Relaxed surfaces of BaAlSi (P-6m2)

Miller indices refer to the conventional cell with roughly a = 4.3 Å, c = 5.2 Å. A slab's termination, or an adsorbate's site, needn't be the most stable one. Unless it was free, the lattice is the bulk crystal's, which may come from another functional.

A (10-11) slab (5 Al, 5 Ba and 5 Si atoms), relaxed in r2SCAN with the first 3 atoms held:
15
Lattice="4.3078 0 0 2.1539 6.4046 0 0 0 28.9405" pbc="T T F"
Al 4.308 3.45 13.965
Ba 2.154 6.29 14.47
Si 2.154 2.725 14.976
Al 2.154 1.765 8.077
Ba 4.308 4.491 8.207
Si 4.308 0.787 8.983
Al 2.154 5.577 10.889
Ba 2.154 2.066 11.455
Si 4.308 4.901 11.949
Al 2.154 1.271 17.006
Ba 4.308 4.101 17.443
Si 4.308 0.59 18.044
Al 2.154 5.362 19.957
Ba 2.154 1.848 20.729
Si 4.308 4.494 20.803

A (0001) slab (3 Al, 3 Ba and 3 Si atoms), relaxed in r2SCAN with the first 3 atoms held:
9
Lattice="4.3078 0 0 -2.1539 3.7307 0 0 0 28.8147" pbc="T T F"
Ba 0 0 13.106
Si 2.154 1.244 15.709
Al 0 2.487 15.709
Ba 0 0 8.014
Al 0 2.487 10.38
Si 2.154 1.244 10.639
Ba 0 0 18.377
Si 2.154 1.244 20.775
Al 0 2.487 21.078

A (11-22) slab (18 Al, 18 Ba and 18 Si atoms), relaxed in r2SCAN with the first 24 atoms held:
54
Lattice="6.7571 0 0 0 14.9228 0 0 0 30.735" pbc="T T F"
Si 6.016 2.487 12.878
Ba 2.638 3.731 12.878
Al 6.016 4.974 12.878
Si 6.016 9.949 12.878
Ba 2.638 11.192 12.878
Al 6.016 12.436 12.878
Ba 1.264 0 14.538
Al 4.643 1.244 14.538
Si 4.643 6.218 14.538
Ba 1.264 7.461 14.538
Al 4.643 8.705 14.538
Si 4.643 13.679 14.538
Si 3.27 2.487 16.197
Ba 6.648 3.731 16.197
Al 3.27 4.974 16.197
Si 3.27 9.949 16.197
Ba 6.648 11.192 16.197
Al 3.27 12.436 16.197
Ba 5.275 0 17.857
Al 1.897 1.244 17.857
Si 1.897 6.218 17.857
Ba 5.275 7.461 17.857
Al 1.897 8.705 17.857
Si 1.897 13.679 17.857
Ba 0.249 14.894 7.839
Al 3.718 1.222 8.208
Si 3.676 13.7 8.187
Ba 5.456 11.118 9.33
Ba 5.58 3.884 9.366
Si 2.023 2.488 9.595
Al 2.116 12.42 9.622
Al 2.278 4.962 9.73
Si 2.219 9.975 9.731
Ba 4.082 7.524 11.089
Al 0.572 1.249 11.174
Al 0.737 8.733 11.235
Si 0.592 13.674 11.185
Ba 4.01 0.029 11.313
Si 0.697 6.209 11.264
Ba 3.903 11.216 19.423
Si 0.459 2.481 19.472
Al 0.418 5.005 19.501
Ba 3.83 3.796 19.645
Si 0.566 9.941 19.551
Al 0.583 12.438 19.559
Al 5.637 1.232 21.004
Si 5.693 6.243 21.007
Al 5.796 8.688 21.114
Si 5.888 13.681 21.132
Ba 2.334 0.154 21.368
Ba 2.458 7.387 21.406
Si 4.237 9.971 22.55
Al 4.197 12.415 22.527
Ba 0.908 11.165 22.896

A (10-12) slab (7 Al, 7 Ba and 7 Si atoms), relaxed in r2SCAN with the first 9 atoms held:
21
Lattice="4.3078 0 0 0 9.098 0 0 0 30.0314" pbc="T T F"
Ba 0 2.979 12.169
Al 0 6.508 12.881
Si 2.154 5.488 13.593
Ba 2.154 9.017 14.304
Al 2.154 3.448 15.016
Si 0 2.428 15.727
Ba 0 5.958 16.439
Al 0 0.389 17.15
Si 2.154 8.467 17.862
Ba 0 0.33 8.057
Al 0 3.785 8.802
Si 2.154 2.589 9.41
Ba 2.154 6.124 10.046
Al 2.154 0.41 10.649
Si 0 8.588 11.523
Ba 2.154 2.939 18.512
Al 2.154 6.457 19.309
Si 0 5.42 19.905
Ba 0 8.891 21.025
Al 0 3.353 21.333
Si 2.154 2.157 21.709
